Relaxed structures: P212121 KAs(010) on I41/amd LuPO4(100)

1 cell of KAs(010) on 2 of LuPO4(100), with [100] along [010]; the film is strained by +4.8% and +2.4% in the plane and −2.6% along its normal. The learned potential PET-MAD placed the film on the substrate, for up to three pairs of terminations. DFT then relaxed up to 6 Å on each side of the interface, with the rest of the substrate held and the rest of the film rigid, and the same atoms of each slab alone.

The interface (28 As, 28 K, 24 Lu, 96 O and 24 P atoms), relaxed in r2SCAN+rVV10:
200
Lattice="0 6.7079 0 -11.8254 0 0 0 0 57.6" pbc="T T F"
O -6.38 0.002 6.679
O -0.467 0.002 6.679
O -6.926 3.353 6.679
O -1.014 3.353 6.679
P -7.396 0 7.791
P -1.483 0 7.791
O -8.406 1.177 7.785
O -2.493 1.177 7.785
O -10.811 2.176 7.782
O -4.899 2.176 7.782
P -11.821 3.354 7.79
P -5.908 3.354 7.79
O -10.811 4.531 7.78
O -4.898 4.531 7.78
O -8.406 5.53 7.782
O -2.493 5.53 7.782
Lu -10.427 0.001 7.932
Lu -4.514 0.001 7.932
Lu -8.789 3.356 7.934
Lu -2.876 3.356 7.934
O -6.792 3.354 9.082
O -0.879 3.354 9.082
O -6.51 6.707 9.082
O -0.597 6.707 9.082
O -9.369 3.355 10.068
O -3.456 3.355 10.068
O -9.85 6.706 10.069
O -3.937 6.706 10.069
Lu -5.936 0.003 11.246
Lu -0.023 0.003 11.246
Lu -7.365 3.357 11.246
Lu -1.453 3.357 11.246
P -8.885 0 11.266
P -2.972 0 11.266
O -7.927 1.197 11.264
O -2.014 1.197 11.264
O -11.291 2.158 11.265
O -5.379 2.158 11.265
P -10.332 3.355 11.267
P -4.419 3.355 11.267
O -11.291 4.551 11.267
O -5.379 4.551 11.267
O -7.926 5.511 11.266
O -2.013 5.511 11.266
O -9.832 0 12.472
O -3.919 0 12.472
O -9.385 3.354 12.472
O -3.472 3.354 12.472
O -6.428 0 13.435
O -0.516 0 13.435
O -6.875 3.354 13.435
O -0.963 3.354 13.435
Lu -10.347 0 14.63
P -7.391 0 14.63
Lu -4.435 0 14.63
P -1.478 0 14.63
O -8.353 1.196 14.63
O -2.441 1.196 14.63
O -10.863 2.158 14.63
O -4.95 2.158 14.63
Lu -8.869 3.354 14.63
P -5.913 3.354 14.63
Lu -2.956 3.354 14.63
P 0 3.354 14.63
O -10.863 4.55 14.63
O -4.95 4.55 14.63
O -8.353 5.512 14.63
O -2.441 5.512 14.63
O -6.428 0 15.826
O -0.516 0 15.826
O -6.875 3.354 15.826
O -0.963 3.354 15.826
O -9.832 0 16.789
O -3.919 0 16.789
O -9.385 3.354 16.789
O -3.472 3.354 16.789
P -8.869 0 17.984
Lu -5.913 0 17.984
P -2.956 0 17.984
Lu 0 0 17.984
O -7.907 1.196 17.984
O -1.994 1.196 17.984
O -11.31 2.158 17.984
O -5.397 2.158 17.984
P -10.347 3.354 17.984
Lu -7.391 3.354 17.984
P -4.435 3.354 17.984
Lu -1.478 3.354 17.984
O -11.31 4.55 17.984
O -5.397 4.55 17.984
O -7.907 5.512 17.984
O -1.994 5.512 17.984
O -9.832 0 19.18
O -3.919 0 19.18
O -9.385 3.354 19.18
O -3.472 3.354 19.18
O -6.428 0 20.143
O -0.516 0 20.143
O -6.875 3.354 20.143
O -0.963 3.354 20.143
Lu -10.324 0 21.314
O -8.349 1.196 21.337
O -2.44 1.195 21.349
O -10.867 2.155 21.348
O -4.956 2.155 21.337
Lu -2.984 3.35 21.324
P 0 3.354 21.334
O -10.862 4.551 21.346
O -8.344 5.51 21.346
O -2.446 5.506 21.34
P -1.483 6.702 21.331
P -7.375 0.001 21.36
P -5.929 3.349 21.36
Lu -8.867 3.352 21.363
O -4.958 4.547 21.353
Lu -4.44 6.706 21.367
O -0.989 3.361 22.52
O -0.496 6.692 22.518
O -6.412 0.01 22.564
O -6.893 3.339 22.564
O -9.775 0.007 23.45
O -9.438 3.339 23.517
O -3.535 3.312 23.479
O -3.87 6.705 23.525
Lu -1.548 3.339 24.59
Lu -11.77 6.67 24.585
O -11.406 2.134 24.72
O -5.417 4.538 24.746
O -7.884 5.498 24.718
P -8.878 6.675 24.715
P -2.931 0.001 24.765
O -7.875 1.152 24.831
O -1.904 1.168 24.757
O -5.445 2.175 24.841
P -10.38 3.3 24.751
P -4.433 3.349 24.75
Lu -7.466 3.368 24.793
O -11.382 4.492 24.773
O -1.929 5.516 24.759
Lu -5.826 6.685 24.813
O -9.915 6.654 25.83
O -3.883 0.041 25.93
O -9.432 3.223 25.92
O -3.4 3.357 25.868
K -8.518 1.141 27.589
K -4.58 2.593 28.05
As -7.548 4.319 28.066
As -5.812 6.078 28.327
As -7.913 2.788 30.076
K -11.47 2.442 30.159
As -6.189 0.954 30.277
K -8.953 5.96 30.447
As -0.279 5.665 31.179
K -5.429 4.435 31.384
K -3.097 0.597 31.576
As -1.956 3.92 31.899
As -11.219 0.55 32.891
K -10.029 3.865 33.216
K -7.58 1.098 33.319
As -1.072 2.331 33.586
As -6.993 4.501 34.435
K -1.653 5.713 34.695
K -4.084 2.897 34.96
As -5.299 6.248 35.133
As -7.879 2.876 36.11
K -9.101 6.249 36.286
K -11.51 2.375 36.544
As -6.192 1.145 36.82
As -0.272 5.687 37.664
K -5.617 4.465 37.928
K -3.189 0.577 38.188
As -1.965 3.934 38.361
As -11.199 0.606 39.344
K -9.998 3.934 39.515
K -7.58 1.098 39.779
As -1.072 2.331 40.047
As -6.993 4.501 40.896
K -1.653 5.713 41.155
K -4.084 2.897 41.42
As -5.299 6.248 41.593
As -7.879 2.876 42.571
K -9.101 6.249 42.746
K -11.51 2.375 43.004
As -6.192 1.145 43.28
As -0.272 5.687 44.124
K -5.617 4.465 44.388
K -3.189 0.577 44.648
As -1.98 3.95 44.832
As -11.276 0.599 45.846
K -7.641 1.202 46.128
K -10.123 3.905 46.142
As -1.143 2.359 46.566
As -7.062 4.702 47.25
K -1.766 5.804 47.598
K -4.295 2.888 47.684
As -5.356 6.374 48.025
As -7.939 3.041 48.862
K -9.184 6.606 49.013
As -6.292 1.326 49.706
K -6.011 4.758 50.756

The strained slab of P212121 KAs(010) alone (28 As and 28 K atoms), relaxed in r2SCAN+rVV10:
56
Lattice="0 6.7079 0 -11.8254 0 0 0 0 38.4" pbc="T T F"
K -7.241 1.28 7.318
As -6.967 4.557 8.338
K -4.06 3.147 9.05
As -5.297 6.268 9.159
As -7.883 2.893 10.035
K -8.932 6.111 10.398
K -11.385 2.381 10.491
As -6.172 1.213 10.798
As -0.251 5.613 11.499
K -3.105 0.469 11.878
K -5.612 4.46 11.919
As -1.959 3.851 12.181
As -11.261 0.501 13.241
K -10.092 3.853 13.521
K -7.663 1.018 13.656
As -1.155 2.251 13.923
As -7.075 4.421 14.772
K -1.735 5.633 15.031
K -4.166 2.816 15.297
As -5.381 6.168 15.47
As -7.961 2.795 16.447
K -9.183 6.169 16.622
K -11.592 2.295 16.88
As -6.275 1.065 17.157
As -0.354 5.607 18
K -5.699 4.385 18.265
K -3.272 0.497 18.525
As -2.047 3.853 18.697
As -11.281 0.525 19.68
K -10.08 3.854 19.851
K -7.663 1.018 20.116
As -1.155 2.251 20.383
As -7.075 4.421 21.232
K -1.735 5.633 21.491
K -4.166 2.816 21.757
As -5.381 6.168 21.93
As -7.961 2.795 22.907
K -9.183 6.169 23.082
K -11.592 2.295 23.34
As -6.275 1.065 23.617
As -0.354 5.607 24.46
K -5.699 4.385 24.725
K -3.272 0.497 24.985
As -2.062 3.869 25.168
As -11.358 0.518 26.182
K -7.723 1.121 26.465
K -10.205 3.825 26.478
As -1.225 2.279 26.903
As -7.144 4.622 27.586
K -1.849 5.724 27.935
K -4.377 2.808 28.02
As -5.438 6.294 28.362
As -8.022 2.96 29.199
K -9.267 6.526 29.349
As -6.374 1.246 30.043
K -6.093 4.678 31.093
